Relaxed point defects in ZnCa2Se3Ba6O18 (P-3m1)

Each is one defect in a periodic cell, named by the atoms that it adds and removes. Nearby atoms may have rearranged, and its site needn't be the most stable one. Unless it was free, the lattice is the bulk crystal's, which may come from another functional.

O in place of one Zn atom (Ba18Ca6O55Se9Zn2, charge -1, atomic moments summing to 0.9 μB), loosely relaxed in r2SCAN:
90
Lattice="8.6144 4.9735 0 0 9.9471 0 0 0 14.1075" pbc="T T T"
O 0.59 9.11 0.735
Ba 2.887 1.814 1.08
Ba 5.821 6.589 1.085
Ba 8.525 11.536 1.08
O 2.809 6.861 1.229
O 1.79 9.416 1.171
O 6.889 4.028 1.314
O 1.302 4.145 1.255
O 4.333 4.13 1.259
O 8.609 6.889 1.321
O 4.22 9.005 1.3
O 7.241 9.088 1.254
O 5.656 11.727 1.258
Se 5.686 3.309 2.334
Se 8.597 8.317 2.321
Se 2.989 8.23 2.377
O 1.553 7.631 3.266
O 1.266 2.633 3.399
O 4.406 2.586 3.365
O 5.682 4.775 3.411
Ba 8.548 5.013 3.397
O 4.144 7.468 3.406
O 7.314 7.603 3.397
O 2.917 9.727 3.368
O 8.592 9.799 3.356
O 6.954 12.5 3.396
Ba 2.843 4.954 3.454
Ba 5.746 9.965 3.458
Ca 2.844 1.649 4.682
Ca 5.758 6.618 4.711
Ca 8.602 11.63 4.671
Ba 5.724 3.308 5.881
Ba 2.868 8.296 5.904
Ba 8.612 8.296 5.871
O 2.863 3.5 5.996
O 1.588 5.727 5.99
O 4.146 5.716 6.012
O 7.337 5.705 6.004
O 5.734 8.469 6.004
O 1.274 10.677 6.004
O 4.456 10.686 6
O 7.021 10.684 6.003
O 8.612 13.442 6.002
Se 2.866 4.974 7.048
Se 5.736 9.944 7.051
Se 8.611 14.916 7.058
O 1.575 4.241 8.081
O 4.141 4.228 8.095
O 8.611 6.443 8.099
O 2.864 6.452 8.09
O 1.276 9.203 8.097
O 4.453 9.2 8.09
O 7.018 9.202 8.092
O 5.732 11.421 8.093
O 7.332 14.178 8.098
Ba 2.87 1.658 8.241
Ba 8.604 11.599 8.243
Ba 5.738 6.625 8.255
Ca 2.856 8.289 9.427
Ca 8.613 8.261 9.429
Ca 5.755 13.263 9.432
Ba 2.877 4.957 10.645
O 1.639 2.407 10.712
O 0.011 5.105 10.74
O 5.697 5.168 10.725
O 1.288 7.303 10.715
O 6.978 7.385 10.726
Ba 5.748 9.938 10.651
O 2.921 10.136 10.719
O 4.18 12.336 10.741
O 7.338 12.276 10.708
O 4.436 7.375 10.75
Ba 0.003 9.939 10.802
Se 0.003 6.565 11.776
Se 5.708 6.64 11.793
Se 2.911 11.613 11.786
O 2.937 3.217 12.831
O 6.949 5.923 12.808
O 7.29 10.751 12.834
O 1.684 10.905 12.808
O 8.604 12.968 12.781
O 1.334 5.787 12.851
O 4.363 5.89 12.861
O 5.688 8.177 12.857
Ba 2.854 8.302 12.931
O 4.265 10.856 12.858
Ba 8.611 8.2 13.008
Ba 5.801 13.289 12.995
Zn 2.872 4.966 14.033
Zn 5.74 9.943 14.054

O in place of one Zn atom (Ba18Ca6O55Se9Zn2, charge -3, atomic moments summing to 0.8 μB), loosely relaxed in r2SCAN:
90
Lattice="8.6144 4.9735 0 0 9.9471 0 0 0 14.1075" pbc="T T T"
Ba 5.832 6.582 1.059
Ba 0.011 6.708 1.083
Ba 2.813 11.561 1.084
O 0.009 2.009 1.319
O 4.335 4.013 1.28
O 1.343 4.189 1.268
O 2.968 6.693 1.267
O 1.743 8.943 1.326
O 4.306 9.009 1.265
O 7.305 9.165 1.279
O 5.658 11.672 1.271
O 6.882 13.912 1.315
Se 0.014 3.417 2.336
Se 2.968 8.236 2.344
Se 5.665 13.205 2.333
Ba 0.009 9.942 3.12
O 1.296 2.648 3.401
O 5.688 4.755 3.397
O 0.015 4.856 3.397
Ba 2.877 4.973 3.439
O 1.665 7.503 3.414
O 4.223 7.513 3.39
O 7.342 7.623 3.401
O 2.951 9.732 3.412
Ba 5.748 9.945 3.44
O 4.42 12.485 3.399
O 6.972 12.479 3.397
Ca 5.787 6.607 4.677
Ca 0.004 6.674 4.681
Ca 2.839 11.582 4.681
Ba 0.004 3.312 5.854
Ba 2.873 8.289 5.855
Ba 5.749 13.261 5.854
O 1.278 0.738 6.01
O 2.873 3.493 6.009
O 1.588 5.713 6.016
O 4.153 5.715 6.008
O 7.336 5.712 6.013
O 0 8.471 6.01
O 5.741 8.465 6.009
O 4.46 10.688 6.016
O 7.025 10.685 6.008
Se 0 -0.001 7.052
Se 2.873 4.973 7.052
Se 5.743 9.945 7.052
O 0.003 1.475 8.091
O 1.59 4.234 8.096
O 4.156 4.231 8.088
O 2.874 6.454 8.095
O 1.281 9.208 8.088
O 4.463 9.203 8.096
O 7.028 9.205 8.088
O 5.742 11.425 8.095
O 7.338 14.181 8.093
Ba 5.744 6.628 8.248
Ba 2.867 1.659 8.252
Ba 8.609 11.607 8.251
Ca 5.778 3.338 9.422
Ca 8.611 8.243 9.424
Ca 2.826 8.314 9.427
O 1.645 2.44 10.708
O 4.197 2.435 10.704
Ba 2.868 4.973 10.665
O 5.662 5.188 10.692
O 1.273 7.296 10.703
O 4.391 7.407 10.714
O 6.949 7.417 10.692
Ba 5.739 9.947 10.663
O 8.601 10.061 10.705
O 2.93 10.165 10.708
O 7.319 12.271 10.704
Ba 8.605 4.977 10.996
Se 2.954 1.717 11.771
Se 5.644 6.685 11.76
Se 8.601 11.499 11.768
O 1.74 1.009 12.79
O 2.961 3.25 12.834
O 1.309 5.752 12.824
O 4.305 5.911 12.842
O 6.868 5.979 12.78
O 5.644 8.229 12.838
O 7.274 10.727 12.835
O 4.286 10.908 12.825
O 8.606 12.906 12.787
Ba 5.801 3.359 13.019
Ba 8.605 8.208 13.024
Ba 2.782 8.338 13.046
O 0.004 0.002 14.087
Zn 2.875 4.983 14.105
Zn 5.739 9.936 14.105

O in place of one Se atom (Ba18Ca6O55Se8Zn3, charge -2), loosely relaxed in r2SCAN:
90
Lattice="8.6144 4.9735 0 0 9.9471 0 0 0 14.1075" pbc="T T T"
Zn 3.016 5.061 0.002
Zn 5.599 10.03 0.006
Zn 8.611 14.753 0.004
O 1.679 4.289 1.029
O 8.612 6.351 1.029
O 6.937 9.257 1.028
Ba 2.704 1.755 1.1
Ba 0.001 6.439 1.096
Ba 5.91 6.728 1.097
O 4.508 4.125 1.283
O 2.964 6.817 1.283
O 1.552 8.956 1.284
O 4.109 9.104 1.286
O 5.661 11.783 1.286
O 7.065 13.921 1.283
Se 2.873 8.291 2.301
Se 5.745 13.261 2.3
O 8.612 8.29 2.956
Ba 2.901 4.989 3.316
Ba 0 9.917 3.317
Ba 5.715 9.963 3.317
O 4.431 2.623 3.393
O 5.803 4.802 3.39
O 1.615 7.495 3.39
O 4.187 7.598 3.394
O 2.814 9.774 3.394
O 7.002 12.47 3.394
O 1.165 2.645 3.52
O 7.448 7.619 3.516
O 8.612 9.628 3.513
Ca 5.714 6.614 4.711
Ca 0.001 6.664 4.71
Ca 2.901 11.588 4.709
Ba 5.745 3.317 5.839
Ba 2.872 8.29 5.839
O 1.278 0.752 6.012
Ba 0.002 3.314 6.035
O 2.86 3.491 6.013
O 1.581 5.704 6.013
O 4.146 5.71 6.005
O 7.336 5.725 6.013
O 0.001 8.476 6.005
O 5.755 8.464 6.014
O 4.469 10.683 6.005
O 7.034 10.677 6.012
Se 0.001 0.007 7.052
Se 2.866 4.97 7.052
Se 5.749 9.944 7.052
O 0 1.482 8.115
O 1.589 4.234 8.116
O 4.147 4.231 8.089
O 7.334 4.241 8.09
O 2.867 6.449 8.089
O 1.282 9.214 8.089
O 4.469 9.205 8.09
O 7.026 9.207 8.116
O 5.749 11.423 8.088
Ba 5.731 6.624 8.255
Ba 2.883 11.598 8.255
Ba 8.613 11.621 8.254
Ca 5.742 3.315 9.412
Ca 2.872 8.289 9.412
Ca 0 3.316 9.502
Ba 0.001 0.032 10.68
O 1.635 2.369 10.687
Ba 2.844 4.956 10.682
O 5.679 5.135 10.705
O 0 5.206 10.689
O 4.418 7.322 10.707
O 6.979 7.343 10.688
O 1.26 7.436 10.705
Ba 5.772 9.93 10.683
O 2.935 10.108 10.709
O 4.196 12.295 10.708
O 7.351 12.408 10.707
Se 5.714 6.611 11.756
Se -0.001 6.668 11.756
Se 2.9 11.586 11.757
O 2.931 3.1 12.78
O 6.964 5.851 12.779
O 1.284 5.966 12.778
O 5.682 8.072 12.781
O 1.651 10.829 12.78
O 7.334 10.937 12.78
O 4.345 5.821 12.852
O 0.001 8.249 12.854
O 4.269 10.797 12.859
Ba 5.74 3.314 12.999
Ba 2.872 8.29 12.999
Ba -0.001 3.317 13.255

O in place of one Se atom (Ba18Ca6O55Se8Zn3, charge -4), loosely relaxed in r2SCAN:
90
Lattice="8.6144 4.9735 0 0 9.9471 0 0 0 14.1075" pbc="T T T"
Zn 3.055 5.083 0.014
Zn 5.549 10.06 0.017
Zn 8.613 14.724 0.008
O 1.671 4.304 0.934
O 8.603 6.366 0.936
O 6.926 9.275 0.93
Ba 5.914 6.749 1.145
Ba 8.608 11.42 1.111
Ba 2.684 1.781 1.163
O 4.501 4.109 1.288
O 2.913 6.812 1.268
O 1.557 8.988 1.286
O 4.114 9.067 1.285
O 5.699 11.795 1.276
O 7.062 13.96 1.277
Se 2.855 8.273 2.323
Se 5.766 13.271 2.324
O 8.545 8.434 3.236
Ba 0.018 0.203 3.301
Ba 2.779 4.876 3.297
Ba 5.776 9.905 3.298
O 4.507 2.602 3.408
O 5.786 4.789 3.397
O 1.583 7.517 3.383
O 4.121 7.543 3.399
O 2.849 9.727 3.408
O 8.532 9.913 3.419
O 7.034 12.514 3.388
O 1.588 2.477 3.482
O 7.053 7.561 3.467
Ca 5.651 6.586 4.719
Ca 2.982 11.544 4.725
Ca 8.611 11.686 4.71
Ba 0.024 3.272 5.799
Ba 2.869 8.277 5.829
Ba 5.758 13.262 5.83
O 1.584 5.692 6.027
O 7.336 5.707 6.037
O 7.043 10.669 6.039
O 2.89 3.471 6.069
O 4.136 5.69 6.058
O 5.742 8.442 6.069
O 0.005 8.47 6.06
O 1.297 10.671 6.051
O 4.497 10.66 6.068
Se 0.005 0.008 7.071
Se 2.858 4.954 7.072
Se 5.772 9.925 7.077
O 0.003 1.488 8.115
O 1.578 4.226 8.121
O 4.139 4.234 8.141
O 7.336 4.248 8.123
O 2.848 6.444 8.113
O 1.278 9.215 8.131
O 4.486 9.203 8.144
O 7.047 9.196 8.127
O 5.773 11.415 8.123
Ba 0.001 6.63 8.239
Ba 5.738 6.622 8.244
Ba 2.886 11.594 8.247
Ca 2.875 8.285 9.411
Ca 5.745 13.258 9.41
Ca 0.003 3.31 9.466
Ba 0.002 0.035 10.675
O 1.639 2.365 10.671
Ba 2.841 4.949 10.676
O 5.677 5.13 10.695
O 0.002 5.207 10.669
O 4.414 7.312 10.692
O 6.977 7.338 10.673
O 1.26 7.44 10.687
Ba 5.779 9.924 10.677
O 2.939 10.104 10.7
O 4.202 12.286 10.694
O 7.357 12.415 10.688
Se 5.708 6.606 11.747
Se 0.001 6.675 11.739
Se 2.905 11.582 11.751
O 2.946 3.092 12.761
O 4.332 5.812 12.825
O 6.95 5.846 12.762
O 1.282 5.983 12.753
O 5.667 8.061 12.758
O 0.004 8.265 12.826
O 1.664 10.822 12.764
O 4.28 10.79 12.827
O 7.338 10.957 12.755
Ba 5.739 3.318 13.017
Ba 2.87 8.292 13.017
Ba 0.001 3.323 13.244

O in place of one Se atom (Ba18Ca6O55Se8Zn3, charge -6), loosely relaxed in r2SCAN:
90
Lattice="8.6144 4.9735 0 0 9.9471 0 0 0 14.1075" pbc="T T T"
Zn 2.971 5.021 0.007
Zn 5.654 10.01 0
O 0.013 1.469 1.038
Ba 2.823 1.707 1.107
O 1.617 4.276 1.089
Ba 0.007 6.574 1.119
Ba 5.842 6.675 1.119
O 7 9.236 1.071
O 4.499 4.123 1.238
O 1.588 8.999 1.25
O 4.172 9.049 1.24
O 5.719 11.794 1.241
O 7.083 13.985 1.227
O 2.93 6.802 1.276
Se 5.792 3.35 2.287
Se 2.896 8.304 2.296
Se 0.033 3.332 2.455
O 4.521 2.651 3.324
O 5.797 4.834 3.318
O 4.187 7.584 3.349
O 2.913 9.787 3.308
O 7.051 12.507 3.322
O 1.356 2.62 3.372
O 0.025 4.826 3.415
Ba 2.909 5.011 3.414
O 1.633 7.549 3.369
O 7.35 7.559 3.446
Ba 0.096 9.987 3.417
Ba 5.759 9.965 3.399
Ca 3.033 11.675 4.632
Ca 0.003 6.598 4.689
Ca 5.664 6.661 4.685
O 7.267 5.585 5.681
O 8.455 13.467 5.699
O 1.567 10.842 5.756
Ba 0.079 3.074 6.022
Ba 5.753 3.327 6.048
O 2.863 3.579 5.975
O 1.623 5.811 6.019
O 5.833 8.449 6.021
Ba 2.71 8.483 5.976
O 4.541 10.652 5.977
O 4.191 5.724 6.064
O 7.063 10.709 6.057
O 8.144 4.725 6.451
Se 2.858 5.005 7.08
Se 5.772 9.926 7.078
Ba 2.541 1.467 8.081
O 4.066 4.183 8.126
O 1.546 4.293 8.083
O 4.49 9.157 8.077
O 5.675 11.384 8.124
O 2.906 6.42 8.159
Ba 5.946 6.476 8.229
O 1.466 9.014 8.237
O 7.015 9.253 8.159
Ba 8.58 11.867 8.232
O 8.534 6.718 8.254
O 7.019 4.067 8.401
Ca 5.549 3.21 9.502
Ca 2.958 8.238 9.452
Ca 8.605 8.39 9.486
Ba 8.575 4.957 10.28
Ba 2.832 4.97 10.661
Ba 5.733 9.928 10.664
O 1.576 2.386 10.785
O 5.657 5.137 10.796
O 4.448 7.328 10.802
O 1.258 7.397 10.786
O 6.984 7.364 10.781
O 2.889 10.098 10.791
O 8.599 10.182 10.791
O 4.111 12.275 10.839
O 7.312 12.361 10.805
Se 5.732 6.608 11.809
Se 2.822 11.57 11.807
Se 8.599 11.646 11.818
O 2.864 3.113 12.877
O 4.335 5.83 12.92
O 1.284 5.926 12.865
O 6.981 5.851 12.86
O 5.703 8.09 12.868
O 1.594 10.823 12.873
O 4.238 10.78 12.937
O 7.318 10.889 12.878
O 8.606 13.178 12.918
Ba 5.738 3.315 12.992
Ba 2.861 8.287 12.986
Ba 8.602 8.286 13.134
Zn 8.609 14.854 14.033

O in place of one Se atom (Ba18Ca6O55Se8Zn3, charge -1, atomic moments summing to 0.9 μB), loosely relaxed in r2SCAN:
90
Lattice="8.6144 4.9735 0 0 9.9471 0 0 0 14.1075" pbc="T T T"
O 1.662 4.294 1.039
O 8.599 6.358 1.035
O 6.935 9.256 1.014
Ba 2.75 1.733 1.107
Ba 0 6.464 1.095
Ba 5.884 6.718 1.095
O 4.503 4.126 1.275
O 2.948 6.788 1.273
O 1.555 8.957 1.275
O 4.12 9.073 1.273
O 5.685 11.794 1.275
O 7.076 13.954 1.271
Se 5.747 3.325 2.304
Se 2.868 8.281 2.305
O 8.613 8.291 2.957
Ba 5.713 9.965 3.35
O 4.438 2.618 3.381
O 5.801 4.805 3.382
Ba 2.909 4.987 3.365
O 1.612 7.494 3.381
O 4.181 7.584 3.381
O 2.824 9.77 3.38
Ba 0.007 9.907 3.365
O 7.01 12.483 3.379
O 1.164 2.645 3.51
O 7.45 7.62 3.506
O 8.612 9.631 3.507
Ca 5.721 6.619 4.718
Ca 0 6.657 4.717
Ca 2.899 11.589 4.715
Ba 2.874 8.288 5.854
Ba 5.745 13.262 5.853
O 1.28 0.748 6.008
Ba 0.001 3.314 6.04
O 2.863 3.491 6.008
O 1.585 5.704 6.009
O 4.147 5.708 5.999
O 7.338 5.721 6.008
O 0.002 8.475 5.999
O 5.752 8.466 6.009
O 4.469 10.683 6.001
O 7.03 10.679 6.008
Se 0.002 0.005 7.051
Se 2.867 4.969 7.052
Se 5.748 9.944 7.051
O 0.002 1.477 8.114
O 1.592 4.234 8.114
O 4.15 4.231 8.087
O 7.336 4.236 8.087
O 2.871 6.449 8.087
O 1.282 9.21 8.087
O 4.466 9.207 8.089
O 7.024 9.208 8.113
O 5.745 11.424 8.088
Ba 0 6.641 8.252
Ba 5.736 6.625 8.251
Ba 2.879 11.6 8.253
Ca 5.741 3.315 9.413
Ca 2.872 8.29 9.414
Ca 0 3.316 9.484
Ba 0 0.028 10.667
O 1.622 2.379 10.71
Ba 2.847 4.96 10.668
O 5.689 5.142 10.715
O 4.427 7.328 10.716
O 1.26 7.425 10.714
O 6.989 7.351 10.701
Ba 5.764 9.934 10.668
O 2.921 10.116 10.728
O 8.613 10.167 10.702
O 4.184 12.305 10.726
O 7.35 12.398 10.717
Se 5.723 6.617 11.759
Se -0.001 6.657 11.759
Se 2.887 11.595 11.769
O 2.915 3.111 12.805
O 6.975 5.861 12.791
O 1.281 5.951 12.79
O 5.69 8.083 12.79
O 1.634 10.841 12.807
O 7.33 10.925 12.791
O 4.352 5.829 12.862
O -0.001 8.238 12.864
O 4.254 10.808 12.876
Ba 5.746 3.322 12.984
Ba 2.87 8.281 12.984
Ba 8.593 8.301 13.167
Zn 3.014 5.043 14.087
Zn 0.012 9.785 14.087
Zn 5.594 10.034 14.086

O in place of one Se atom (Ba18Ca6O55Se8Zn3, charge -3, atomic moments summing to 0.9 μB), loosely relaxed in r2SCAN:
90
Lattice="8.6144 4.9735 0 0 9.9471 0 0 0 14.1075" pbc="T T T"
Zn 3.017 5.07 0.009
Zn 5.541 10.064 0.006
Zn 8.604 14.75 0.009
O 1.651 4.3 0.993
O 8.588 6.369 0.993
O 6.893 9.282 0.962
Ba 5.894 6.744 1.107
Ba 8.594 11.418 1.103
Ba 2.657 1.783 1.166
O 4.497 4.133 1.295
O 2.934 6.808 1.276
O 1.54 8.962 1.296
O 4.094 9.086 1.278
O 5.669 11.806 1.278
O 7.059 13.95 1.277
Se 5.754 3.335 2.313
Se 2.861 8.272 2.312
O 8.354 8.438 2.869
Ba 0.038 0.093 3.323
Ba 2.811 4.895 3.323
Ba 5.693 9.975 3.303
O 4.479 2.628 3.41
O 5.813 4.813 3.392
O 1.608 7.481 3.39
O 4.172 7.564 3.383
O 2.834 9.728 3.411
O 7.023 12.499 3.384
O 7.308 7.705 3.502
O 8.466 9.714 3.503
O 1.44 2.485 3.604
Ca 5.712 6.62 4.694
Ca 2.965 11.552 4.738
Ca 8.609 11.637 4.695
Ba 2.877 8.267 5.837
Ba 5.766 13.269 5.837
Ba 0.066 3.279 5.894
O 1.604 5.686 6.002
O 4.168 5.705 6.028
O 7.364 5.715 6.002
O 5.771 8.448 6.038
O 0.016 8.458 6.028
O 4.507 10.661 6.039
O 7.055 10.673 6.037
O 2.914 3.476 6.056
O 1.319 10.659 6.056
Se 2.882 4.961 7.061
Se 0.017 9.944 7.061
Se 5.778 9.928 7.067
O 0.008 1.477 8.112
O 1.596 4.229 8.112
O 4.158 4.246 8.126
O 7.333 4.243 8.09
O 2.863 6.449 8.09
O 1.274 9.198 8.127
O 4.488 9.193 8.115
O 7.047 9.195 8.122
O 5.769 11.412 8.115
Ba 0.009 6.632 8.243
Ba 5.748 6.622 8.244
Ba 2.895 11.591 8.258
Ca 2.88 8.284 9.413
Ca 5.75 13.257 9.413
Ca 0.01 3.31 9.475
Ba 0.005 0.032 10.678
O 1.635 2.37 10.685
Ba 2.846 4.951 10.679
O 5.683 5.13 10.704
O 0.004 5.204 10.679
O 4.418 7.312 10.696
O 6.982 7.341 10.68
O 1.267 7.435 10.703
Ba 5.778 9.927 10.678
O 2.933 10.108 10.709
O 4.196 12.296 10.708
O 7.361 12.412 10.697
Se 5.714 6.609 11.748
Se 0.002 6.669 11.749
Se 2.897 11.587 11.761
O 2.932 3.099 12.782
O 4.337 5.815 12.844
O 6.957 5.851 12.774
O 1.282 5.971 12.772
O 5.67 8.066 12.765
O 0.002 8.258 12.845
O 1.652 10.828 12.783
O 4.265 10.8 12.837
O 7.333 10.949 12.765
Ba 5.736 3.322 13.008
Ba 2.862 8.29 13.008
Ba 8.597 8.302 13.249

O in place of one Se atom (Ba18Ca6O55Se8Zn3, charge -5, atomic moments summing to 0.9 μB), loosely relaxed in r2SCAN:
90
Lattice="8.6144 4.9735 0 0 9.9471 0 0 0 14.1075" pbc="T T T"
Zn 2.97 5.032 0.01
O 0.008 1.457 1.033
Ba 2.815 1.706 1.1
O 1.616 4.269 1.078
Ba 0.002 6.566 1.114
Ba 5.833 6.676 1.118
O 6.994 9.238 1.064
O 4.163 9.048 1.249
O 7.071 13.979 1.247
O 4.493 4.12 1.259
O 2.922 6.8 1.285
O 1.58 8.996 1.257
O 5.709 11.79 1.259
Se 5.775 3.34 2.296
Se 2.888 8.301 2.302
Se 0.026 3.332 2.473
O 4.494 2.635 3.341
O 5.788 4.818 3.348
O 2.898 9.782 3.321
O 7.033 12.505 3.349
O 1.346 2.614 3.385
O 0.016 4.827 3.428
Ba 2.899 5.01 3.41
O 1.618 7.552 3.383
O 4.179 7.579 3.364
Ba 0.064 9.967 3.375
Ba 5.746 9.957 3.394
O 7.348 7.546 3.46
Ca 2.992 11.648 4.637
Ca 5.672 6.646 4.689
Ca 8.609 11.587 4.694
O 1.47 10.79 5.729
O 7.288 5.558 5.791
O 8.447 13.497 5.798
Ba 0.046 3.158 6.039
Ba 5.695 3.29 5.996
O 2.837 3.546 5.992
O 4.179 5.701 6.048
O 1.61 5.791 6.021
Ba 2.763 8.409 5.988
O 5.813 8.448 6.023
O 4.498 10.641 5.994
O 7.036 10.711 6.039
O 8.295 4.805 6.48
Se 2.856 4.994 7.086
Se 5.762 9.93 7.085
Ba 2.566 1.483 8.137
O 4.067 4.178 8.124
O 1.549 4.299 8.099
O 2.916 6.423 8.145
O 4.498 9.153 8.092
O 7.025 9.259 8.145
O 5.669 11.386 8.123
O 7.022 4.067 8.224
Ba 5.929 6.515 8.234
O 8.547 6.722 8.241
O 1.478 9.025 8.22
Ba 8.604 11.831 8.233
Ca 5.597 3.237 9.474
Ca 2.957 8.238 9.46
Ca 8.608 8.389 9.499
Ba 8.603 4.98 10.285
Ba 2.843 4.964 10.666
Ba 5.747 9.937 10.666
O 1.601 2.39 10.767
O 5.684 5.136 10.774
O 4.459 7.319 10.794
O 1.267 7.414 10.788
O 6.995 7.365 10.781
O 2.911 10.109 10.778
O 8.606 10.202 10.778
O 4.142 12.287 10.818
O 7.329 12.394 10.78
Se 5.742 6.608 11.804
Se 2.847 11.579 11.797
Se 8.606 11.66 11.813
O 1.606 10.828 12.85
O 2.882 3.111 12.863
O 4.343 5.817 12.91
O 1.282 5.935 12.862
O 6.986 5.851 12.854
O 5.705 8.085 12.865
O 4.244 10.787 12.923
O 7.314 10.911 12.859
O 8.609 13.19 12.911
Ba 5.742 3.32 12.99
Ba 2.865 8.288 12.989
Ba 8.606 8.292 13.126
Zn 8.612 14.859 14.015
Zn 5.649 10.008 14.106

Ba in place of one O atom (Ba19Ca6O53Se9Zn3, charge +2), loosely relaxed in r2SCAN:
90
Lattice="8.6144 4.9735 0 0 9.9471 0 0 0 14.1075" pbc="T T T"
Ba 6.597 9.132 0.634
O 1.538 4.223 1.027
O 8.469 6.501 0.991
Ba 5.643 6.195 1.135
Ba 2.605 1.65 1.19
O 4.559 3.702 1.162
Ba 0.22 6.745 1.159
O 2.958 6.787 1.3
O 1.619 9.018 1.277
O 4.221 9.052 1.339
O 7.063 13.843 1.318
O 5.978 11.479 1.501
Se 2.933 8.279 2.355
Se 5.785 13.153 2.401
Se 0.029 3.293 2.535
O 5.679 4.733 3.342
O 7.246 7.566 3.346
O 1.266 2.533 3.435
O 1.633 7.527 3.39
O 4.188 7.543 3.409
O 2.868 9.752 3.407
O 8.577 9.777 3.416
O 4.47 12.441 3.383
Ba 2.88 4.972 3.451
Ba 0 9.875 3.458
O 7.018 12.508 3.496
Ba 5.639 9.953 3.767
Ca 5.726 6.589 4.732
Ca 0.024 6.638 4.753
Ca 2.883 11.577 4.763
Ba 2.86 8.26 5.905
Ba 5.745 13.261 5.918
O 2.865 3.488 6.007
O 1.599 5.693 6.01
O 4.147 5.691 6.016
O 7.345 5.7 5.998
Ba 8.611 8.279 5.981
O 0.006 8.466 6.023
O 1.275 10.678 6.009
O 5.751 8.449 6.055
O 4.467 10.669 6.058
O 7.025 10.667 6.05
Se 2.87 4.962 7.056
Se 0.005 9.942 7.053
Se 5.755 9.93 7.111
O 0.001 1.475 8.101
O 1.587 4.234 8.103
O 4.14 4.221 8.107
O 2.869 6.438 8.106
O 1.282 9.207 8.104
O 4.484 9.197 8.14
O 7.035 9.202 8.135
O 5.759 11.407 8.132
O 7.343 14.181 8.102
Ba 0.012 6.637 8.247
Ba 5.742 6.62 8.21
Ba 2.881 11.598 8.219
Ca 0.009 3.332 9.402
Ca 2.872 8.281 9.409
Ca 5.748 13.252 9.369
Ba 2.875 4.999 10.593
Ba 0.054 9.948 10.567
Ba 5.773 9.943 10.625
O 1.647 2.434 10.684
O 5.723 5.192 10.666
O 4.457 7.355 10.731
O 7.024 7.388 10.691
O 2.888 10.15 10.66
O 4.209 12.315 10.726
O 1.264 7.381 10.765
O 8.565 10.145 10.803
O 7.343 12.379 10.781
Se 5.769 6.67 11.699
Se 2.901 11.589 11.699
Se 8.611 11.635 11.809
Ba 5.881 3.639 12.734
O 4.152 10.666 12.723
O 2.994 3.053 12.827
Ba 0.291 3.185 12.812
O 7.016 5.912 12.768
O 5.707 8.056 12.79
O 1.608 10.836 12.755
O 4.313 5.787 12.884
O 1.236 5.914 12.867
O 0.019 8.248 12.887
Ba 2.908 8.258 12.994
O 7.238 10.938 12.955
Zn 2.869 4.972 14.005
Zn 5.215 11.366 13.97
Zn 0.076 9.891 14.06

Ba in place of one O atom (Ba19Ca6O53Se9Zn3, charge +4), loosely relaxed in r2SCAN:
90
Lattice="8.6144 4.9735 0 0 9.9471 0 0 0 14.1075" pbc="T T T"
Ba 6.514 9.146 0.826
Ba 0.146 6.786 1.147
Ba 2.878 11.522 1.141
O 4.397 3.931 1.218
Ba 5.577 6.245 1.187
O 2.851 6.696 1.249
O 8.492 6.906 1.216
O 1.495 9.074 1.235
O 7.002 13.913 1.25
O 1.161 4.038 1.253
O 4.114 8.958 1.298
O 5.76 11.596 1.266
Se 5.731 13.182 2.34
Se 2.879 8.24 2.361
Se 0.184 3.175 2.457
O 7.252 7.634 3.177
O 8.506 9.707 3.227
O 4.45 12.44 3.333
O 6.995 12.429 3.347
O 5.715 4.709 3.369
O 1.586 7.508 3.356
O 4.15 7.488 3.367
O 2.851 9.709 3.382
O 1.316 2.468 3.454
Ba 2.908 4.958 3.538
Ba 8.602 14.807 3.516
Ba 5.623 9.979 3.809
Ca 5.752 6.602 4.722
Ca 8.611 11.564 4.723
Ca 2.9 11.549 4.788
Ba 2.858 8.241 5.93
Ba 5.756 13.263 5.931
Ba 0.012 3.287 5.988
O 2.882 3.477 6.006
O 1.6 5.678 5.987
O 4.16 5.687 6.003
O 7.354 5.701 5.988
O 0.002 8.448 5.992
O 5.757 8.447 6.042
O 1.281 10.661 6.008
O 7.031 10.658 6.042
O 4.476 10.666 6.068
Se 2.883 4.953 7.055
Se 0.01 9.928 7.051
Se 5.761 9.923 7.114
O 0.009 1.462 8.101
O 1.6 4.226 8.095
O 4.157 4.217 8.112
O 2.875 6.435 8.096
O 1.282 9.187 8.098
O 4.49 9.189 8.138
O 7.041 9.19 8.132
O 5.768 11.4 8.141
O 7.343 14.168 8.094
Ba 0.02 6.632 8.228
Ba 5.753 6.607 8.217
Ba 2.884 11.597 8.234
Ca 0.025 3.321 9.392
Ca 2.883 8.293 9.415
Ca 5.764 13.248 9.409
Ba 2.904 5.006 10.573
Ba 0.042 9.947 10.566
Ba 5.768 9.918 10.552
O 1.654 2.465 10.725
O 5.793 5.216 10.731
O 2.865 10.18 10.717
O 0.016 5.177 10.783
O 1.289 7.386 10.766
O 4.508 7.407 10.752
O 7.071 7.392 10.762
O 4.224 12.339 10.842
O 7.317 12.321 10.857
Se 2.874 1.68 11.75
Se 0.055 6.651 11.787
Se 5.781 6.701 11.751
O 1.536 0.928 12.809
Ba 0.181 3.247 12.787
Ba 5.821 3.747 12.837
O 4.424 5.896 12.846
O 2.928 3.165 12.905
O 1.344 5.865 12.876
O 7.147 5.901 12.914
O 0.012 8.132 12.886
O 5.788 8.088 12.853
O 4.031 10.724 12.856
Ba 2.901 8.262 12.974
O 7.393 10.75 12.976
Zn 5.648 11.233 13.469
Zn 2.858 4.972 13.992
Zn 0.124 9.93 13.987
